Relaxed surfaces of GdAlNb2O6 (C2)

Miller indices refer to the conventional cell with roughly a = 5.0 Å, b = 8.7 Å, c = 17.0 Å, beta = 95.6°. A slab's termination, or an adsorbate's site, needn't be the most stable one. Unless it was free, the lattice is the bulk crystal's, which may come from another functional.

A (001) slab (6 Al, 6 Gd, 12 Nb and 36 O atoms, net moment 42.6 μB), relaxed in r2SCAN with the first 34 atoms held:
60
Lattice="5.0077 0 0 0.0018 8.6745 0 0 0 32.5371" pbc="T T F"
O 3.348 0.01 11.946
O 0.814 1.444 11.949
O 3.343 2.87 11.949
O 0.845 4.347 11.946
O 3.319 5.782 11.949
O 0.84 7.207 11.949
Gd 4.178 1.454 13.582
Gd 1.675 5.792 13.582
O 4.975 2.835 15.249
O 2.472 7.172 15.249
O 4.977 0.032 15.298
O 2.547 1.435 15.298
O 2.474 4.369 15.298
O 0.044 5.773 15.298
Al 0.858 1.42 16.269
Al 3.305 2.899 16.269
Al 0.83 4.328 16.269
Al 3.363 5.757 16.269
Al 0.802 7.236 16.269
Al 3.335 8.665 16.269
O 1.616 2.883 17.239
O 4.193 4.286 17.239
O 4.12 7.22 17.239
O 1.69 8.623 17.239
O 4.195 1.483 17.288
O 1.692 5.82 17.288
Gd 4.992 2.864 18.955
Gd 2.489 7.201 18.955
O 0.815 1.445 20.588
O 3.348 2.88 20.588
O 0.82 4.305 20.591
O 3.319 5.782 20.588
O 0.845 7.217 20.588
O 3.325 8.642 20.591
Gd 4.185 7.225 7.949
O 3.343 5.799 9.288
O 0.841 7.219 9.292
O 3.355 8.657 9.288
O 0.822 1.42 9.408
O 3.329 2.883 9.412
O 0.826 4.354 9.407
Nb 2.482 1.453 10.615
Nb 5.003 2.898 10.615
Nb 2.5 4.31 10.614
Nb 0.019 0.006 10.657
Nb 5.008 5.756 10.656
Nb 2.503 7.236 10.653
Nb 4.167 1.407 21.923
Nb 1.66 2.854 21.881
Nb 4.166 4.333 21.884
Nb 1.64 5.778 21.88
Nb 4.186 7.227 21.922
Nb 1.666 8.67 21.922
O 0.834 1.452 23.129
O 0.838 7.193 23.129
O 3.338 8.656 23.126
O 3.324 2.897 23.249
O 0.819 4.317 23.246
O 3.314 5.755 23.248
Gd 2.485 4.324 24.588

A (10-2) slab (15 Al, 15 Gd, 30 Nb and 90 O atoms, net moment 105 μB), relaxed in r2SCAN:
150
Lattice="8.673 0 0 0 19.0849 0 0 0 25.9766" pbc="T T F"
O 0.016 12.732 7.738
O 2.879 12.916 7.734
O 5.816 12.903 7.753
Nb 4.341 7.438 7.923
Nb 1.441 7.511 7.909
Nb 7.224 7.483 7.932
O 2.854 5.941 8.086
O 0.042 5.971 8.068
O 5.783 6.046 8.143
O 0.062 2.22 8.27
O 2.816 2.22 8.269
Gd 1.443 4.007 8.346
O 5.776 2.307 8.432
Gd 0.001 10.71 8.532
Al 4.335 1.134 8.71
Al 7.217 1.133 8.71
O 0.079 15.155 8.71
Al 1.438 1.096 8.805
Nb 4.347 13.654 8.835
Nb 7.214 13.7 8.85
O 2.859 15.187 8.844
Nb 1.488 13.653 8.872
O 5.783 15.145 8.882
O 0.049 18.908 8.927
O 2.828 18.907 8.926
O 5.775 19.012 8.893
Gd 1.45 16.874 9.045
O 2.913 8.422 9.128
O 5.758 8.433 9.115
O 8.671 8.416 9.174
O 1.432 11.732 9.881
O 4.341 11.734 9.885
O 7.248 11.751 9.864
Nb 2.89 6.5 10.182
Nb 5.795 6.526 10.192
Nb 8.664 6.509 10.172
O 1.445 4.965 10.382
O 4.352 4.995 10.433
O 7.214 4.989 10.436
Gd 5.778 3.154 10.478
O 1.441 1.241 10.634
O 4.333 1.279 10.563
O 7.218 1.278 10.563
Gd 4.326 9.571 10.64
Al 5.776 0.011 10.803
Al 2.941 19.071 10.828
Al 8.609 19.068 10.828
O 1.439 14.08 11.005
O 4.36 14.068 10.961
O 7.22 14.087 10.975
Gd 5.758 15.938 10.958
O 1.439 17.798 11.062
O 4.361 17.836 11.111
O 7.187 17.834 11.111
Nb 5.793 12.546 11.186
Nb 2.899 12.557 11.179
Nb 8.663 12.557 11.211
O 1.429 7.323 11.498
O 7.258 7.34 11.519
O 4.328 7.367 11.456
O 2.906 10.634 12.139
O 5.76 10.626 12.135
O 0.012 10.623 12.184
Nb 1.458 5.433 12.491
Nb 7.227 5.444 12.511
Nb 4.328 5.459 12.5
O 0.038 0.151 12.694
O 2.841 0.15 12.695
O 0.022 3.894 12.691
O 2.88 3.894 12.709
O 5.775 3.936 12.696
O 5.774 0.161 12.756
Gd 1.445 2.038 12.791
Gd 0.018 8.446 12.988
Al 1.438 17.988 12.988
Al 4.325 17.988 12.988
Al 7.224 17.988 12.988
Gd 1.445 14.854 13.186
O 5.774 16.73 13.221
O 0.022 12.997 13.286
O 2.88 12.997 13.268
O 5.775 12.956 13.28
O 0.038 16.74 13.283
O 2.841 16.741 13.282
Nb 4.328 11.433 13.477
Nb 7.227 11.448 13.466
Nb 1.458 11.458 13.486
O 0.012 6.269 13.792
O 2.906 6.257 13.837
O 5.76 6.266 13.841
O 4.328 9.524 14.521
O 1.429 9.568 14.479
O 7.258 9.551 14.458
Nb 2.899 4.334 14.797
Nb 5.793 4.345 14.791
Nb 8.663 4.334 14.766
O 4.361 18.14 14.866
O 7.187 18.143 14.866
O 1.439 18.178 14.915
Gd 5.758 0.953 15.019
O 1.439 2.811 14.971
O 4.36 2.824 15.015
O 7.22 2.805 15.002
Al 2.941 16.905 15.148
Al 8.609 16.908 15.148
Al 5.776 16.88 15.174
Gd 4.326 7.32 15.337
O 1.441 15.651 15.343
O 4.333 15.612 15.414
O 7.218 15.613 15.413
O 4.352 11.897 15.543
O 7.214 11.902 15.541
Gd 5.778 13.737 15.499
O 1.445 11.926 15.594
Nb 2.89 10.391 15.794
Nb 5.795 10.365 15.785
Nb 8.664 10.382 15.805
O 7.248 5.14 16.113
O 1.432 5.159 16.096
O 4.341 5.157 16.091
O 2.913 8.469 16.849
O 8.671 8.475 16.803
Gd 1.45 0.017 16.931
O 5.758 8.458 16.861
O 0.049 17.068 17.049
O 2.859 1.704 17.133
O 5.783 1.747 17.094
Nb 1.488 3.239 17.104
Nb 4.347 3.237 17.142
Nb 7.214 3.191 17.127
O 5.775 16.964 17.083
O 2.828 17.07 17.051
Al 1.438 15.795 17.172
O 0.079 1.737 17.266
Al 4.335 15.757 17.267
Al 7.217 15.759 17.267
Gd 0.001 6.181 17.444
O 5.776 14.584 17.544
Gd 1.443 12.884 17.631
O 0.062 14.671 17.707
O 2.816 14.672 17.707
O 5.783 10.845 17.833
O 0.042 10.921 17.909
O 2.854 10.951 17.89
Nb 7.224 9.408 18.045
Nb 1.441 9.38 18.067
Nb 4.341 9.453 18.054
O 2.879 3.975 18.243
O 5.816 3.989 18.224
O 0.016 4.16 18.238

A (001) slab (3 Al, 3 Gd, 6 Nb and 18 O atoms, net moment 21 μB), relaxed in r2SCAN with the first 14 atoms held:
30
Lattice="5.0077 0 0 2.5029 4.3373 0 0 0 30.9029" pbc="T T F"
O 4.164 1.427 11.949
O 6.672 2.905 11.946
O 4.193 4.33 11.949
Gd 3.333 0.009 13.582
O 2.536 1.389 15.249
O 5.037 2.923 15.298
O 7.468 4.327 15.298
Al 4.207 1.453 16.269
Al 1.674 2.882 16.269
Al 4.149 4.311 16.269
O 0.888 1.437 17.239
O 3.318 2.84 17.239
O 3.317 0.037 17.288
Gd 2.52 1.418 18.955
Gd 3.341 2.887 7.744
O 4.155 1.47 9.313
O 1.706 2.891 9.313
O 4.16 4.301 9.314
Nb 0.006 0.004 10.639
Nb 2.496 1.441 10.638
Nb 5.016 2.879 10.638
O 1.7 0.021 20.576
O 4.139 1.43 20.576
O 1.7 2.837 20.579
Nb 5.785 1.43 21.902
Nb 3.38 2.933 21.902
Nb 5.884 4.263 21.902
O 1.701 0.022 23.061
O 4.138 1.43 23.061
O 1.7 2.837 23.063

A (133) slab (15 Al, 15 Gd, 30 Nb and 90 O atoms, net moment 106.4 μB), relaxed in r2SCAN with the first 53 atoms held:
150
Lattice="8.6745 0 0 -2.8994 19.077 0 0 0 26.6345" pbc="T T F"
Nb 0.001 5.983 11.276
Nb 2.878 5.983 11.277
Nb 5.777 5.989 11.264
O 1.453 0.765 11.533
O 4.311 0.767 11.528
O 7.224 0.779 11.504
O -0.025 4.079 12.194
O 2.888 4.067 12.217
O 5.792 4.081 12.189
Nb 1.438 17.939 12.446
Nb 4.313 17.94 12.446
Nb -1.462 17.934 12.457
O 2.839 12.663 12.638
O 0.001 16.39 12.632
O 2.861 16.39 12.638
O 5.764 16.4 12.61
O 5.772 12.631 12.704
O 0.036 12.708 12.657
Gd 1.416 14.556 12.67
Gd 2.884 1.875 12.987
Al -1.457 11.414 12.987
Al 1.451 11.402 13.013
Al 4.309 11.427 12.961
O 2.902 6.436 13.34
O 5.762 6.441 13.337
Gd 4.344 8.273 13.304
O 5.724 10.121 13.316
O -0.012 10.198 13.27
O 2.921 10.166 13.335
O -0.01 6.428 13.363
Nb 1.439 4.894 13.516
Nb 4.338 4.889 13.528
Nb 7.214 4.888 13.529
O 2.891 18.747 13.785
O 5.748 18.749 13.78
O -0.013 18.761 13.756
O 1.454 2.987 14.441
O 4.311 2.984 14.446
O 7.225 2.972 14.469
Nb -0.025 16.845 14.698
Nb 2.875 16.839 14.709
Nb 5.774 16.845 14.698
O -1.499 11.568 14.89
O 4.372 11.613 14.909
Gd 5.753 13.461 14.922
O -1.477 15.295 14.89
O 1.426 15.306 14.862
O 4.338 15.295 14.884
O 1.435 11.536 14.956
Gd 7.221 0.781 15.239
Al -0.029 10.332 15.213
Al 2.879 10.32 15.239
Al 5.788 10.307 15.264
O 2.952 6.193 7.807
O -0.039 6.342 7.821
Nb 4.34 1.043 7.914
Nb 7.22 0.955 7.948
Nb 1.419 0.975 7.95
O 0.031 18.552 8.033
O 2.844 18.529 8.061
O 5.749 18.616 8.12
O 2.805 14.705 8.214
O 0.073 14.803 8.228
Gd 1.442 16.549 8.303
O 5.786 14.685 8.356
Gd 2.877 4.094 8.56
O 5.732 8.517 8.676
Al 1.425 13.552 8.708
Al -1.393 13.656 8.671
Al 4.296 13.655 8.698
O 2.932 8.622 8.817
Nb 1.433 7.142 8.938
O 2.935 12.307 8.88
O 5.681 12.264 8.872
O -0.026 12.433 8.879
Nb 4.313 7.08 9.008
Nb 7.286 7.079 8.968
O -0.007 8.601 8.966
Gd 4.39 10.308 9.006
O -0.024 1.892 9.177
O 2.873 1.881 9.215
O 5.805 1.9 9.206
O 1.455 5.202 9.922
O 4.313 5.163 9.941
O 7.225 5.181 9.959
Nb -0.025 19.038 10.161
Nb 2.872 19.034 10.176
Nb 5.78 19.04 10.181
O 1.427 17.489 10.338
Gd 5.767 15.668 10.42
O -1.468 17.495 10.378
O 4.33 17.499 10.373
O 1.461 13.718 10.544
O -1.506 13.767 10.519
O 4.353 13.774 10.537
Gd 7.219 2.976 10.71
Al -0.039 12.495 10.755
Al 2.872 12.462 10.784
Al 5.795 12.492 10.813
O 1.436 7.514 11.04
O 7.23 7.515 11.039
Gd 0.017 9.37 11.037
O 4.337 7.518 11.08
O -1.428 11.241 11.104
O 1.401 11.207 11.089
O 4.324 11.236 11.057
O 4.301 9.074 15.447
O 1.411 9.013 15.465
O 7.267 9.04 15.481
O 1.429 5.313 15.606
O 4.324 5.325 15.644
O 7.233 5.31 15.611
Gd -0.016 7.155 15.564
Nb 0.007 3.768 15.8
Nb 2.873 3.771 15.796
Nb 5.771 3.784 15.793
O -1.443 17.633 16.045
O 1.404 17.657 16.033
O 4.323 17.662 15.992
O 2.879 1.839 16.606
O -0.014 1.83 16.797
O 5.786 1.848 16.789
Gd 1.412 12.517 16.985
O 5.76 14.244 17.006
Nb -1.484 15.682 17.031
Nb 1.468 15.733 17.009
Nb 4.324 15.735 17.039
O 5.782 10.35 17.135
O 0.077 10.512 17.139
O 2.835 10.461 17.131
O 2.834 14.202 17.068
O 0.052 14.223 17.186
Al 1.462 9.132 17.309
Al 4.336 9.235 17.295
Al 7.169 9.152 17.332
Gd -0.036 18.661 17.442
O -0.025 8.092 17.64
Gd 4.32 6.258 17.689
O 5.69 7.978 17.763
O 2.957 8.068 17.784
O 0.018 4.137 17.883
O 2.929 4.216 17.922
O 5.712 4.229 17.913
Nb 4.308 2.637 18.031
Nb 1.45 2.664 18.027
Nb 7.223 2.75 18.028
O 2.86 16.487 18.143
O 5.792 16.495 18.124
O -0.006 16.629 18.168
O 2.89 1.596 19.047

A (010) slab (9 Al, 9 Gd, 18 Nb and 54 O atoms, net moment 64.8 μB), relaxed in r2SCAN with the first 39 atoms held:
90
Lattice="5.0085 0 0 1.6584 17.1571 0 0 0 28.4073" pbc="T T F"
Al 2.504 0 12.027
O 2.511 6.944 12.044
O 4.156 10.213 12.044
O 4.15 0.97 12.102
O 2.51 4.32 12.074
Nb 4.177 5.632 12.06
Nb 2.49 11.525 12.06
O 4.157 12.837 12.074
O 2.517 16.187 12.102
Al 0 0 13.505
O 1.724 1.02 13.505
Gd 3.318 2.687 13.505
O 4.984 4.323 13.509
Nb 1.659 5.632 13.498
O 5.009 6.944 13.524
O 1.658 10.213 13.524
Nb 5.008 11.525 13.498
O 1.683 12.834 13.509
Gd 3.349 14.47 13.505
O 4.943 16.138 13.505
O 4.15 0.97 14.908
O 2.505 4.32 14.934
O 2.479 6.944 14.948
O 4.188 10.213 14.948
O 4.162 12.837 14.934
O 2.517 16.187 14.908
Al 2.504 0 14.984
Nb 4.163 5.632 14.958
Gd 0.829 8.579 14.952
Nb 2.504 11.525 14.958
Al 0 0 16.363
O 1.646 0.97 16.439
O 5.014 4.32 16.41
Nb 1.672 5.632 16.397
O 5.015 6.944 16.381
O 1.652 10.213 16.381
Nb 4.995 11.525 16.397
O 1.653 12.837 16.41
O 5.021 16.187 16.439
O 5.18 4.366 7.738
O 1.486 12.792 7.738
Nb 1.561 5.73 7.777
Nb 5.106 11.427 7.777
O 1.455 0.951 7.857
O 5.212 16.206 7.857
Al 0 0 8.095
Al 2.504 0 9.136
O 2.494 4.375 9.1
Nb 4.19 5.632 9.113
O 2.548 6.958 9.141
O 4.119 10.199 9.141
Nb 2.477 11.525 9.113
O 4.173 12.782 9.1
Gd 0.893 2.709 9.197
Gd 5.774 14.448 9.197
O 4.172 1.081 9.279
O 2.495 16.077 9.279
O 1.641 0.968 10.601
O 5.005 4.34 10.571
Nb 1.667 5.642 10.612
O 4.984 6.951 10.586
Gd 3.333 8.579 10.619
O 1.682 10.206 10.586
Nb 4.999 11.515 10.612
O 1.662 12.817 10.571
O 5.026 16.189 10.601
Al 0 0 10.744
O 4.177 1.08 17.776
Nb 4.186 5.671 17.831
Nb 2.481 11.486 17.831
O 2.49 16.077 17.776
Al 2.504 0 17.897
Gd 0.886 2.742 17.881
O 2.52 6.954 17.906
O 4.147 10.203 17.906
Gd 5.781 14.415 17.881
O 2.482 4.431 18.017
O 4.185 12.726 18.017
Al 0 0 18.971
O 4.989 7.031 19.145
O 1.678 10.126 19.145
O 1.455 0.958 19.187
O 5.074 4.424 19.236
O 1.593 12.733 19.236
O 5.212 16.199 19.187
Nb 1.514 5.848 19.339
Nb 5.153 11.31 19.339
Gd 3.333 8.579 19.589
O 2.372 6.841 20.65
O 4.295 10.316 20.65
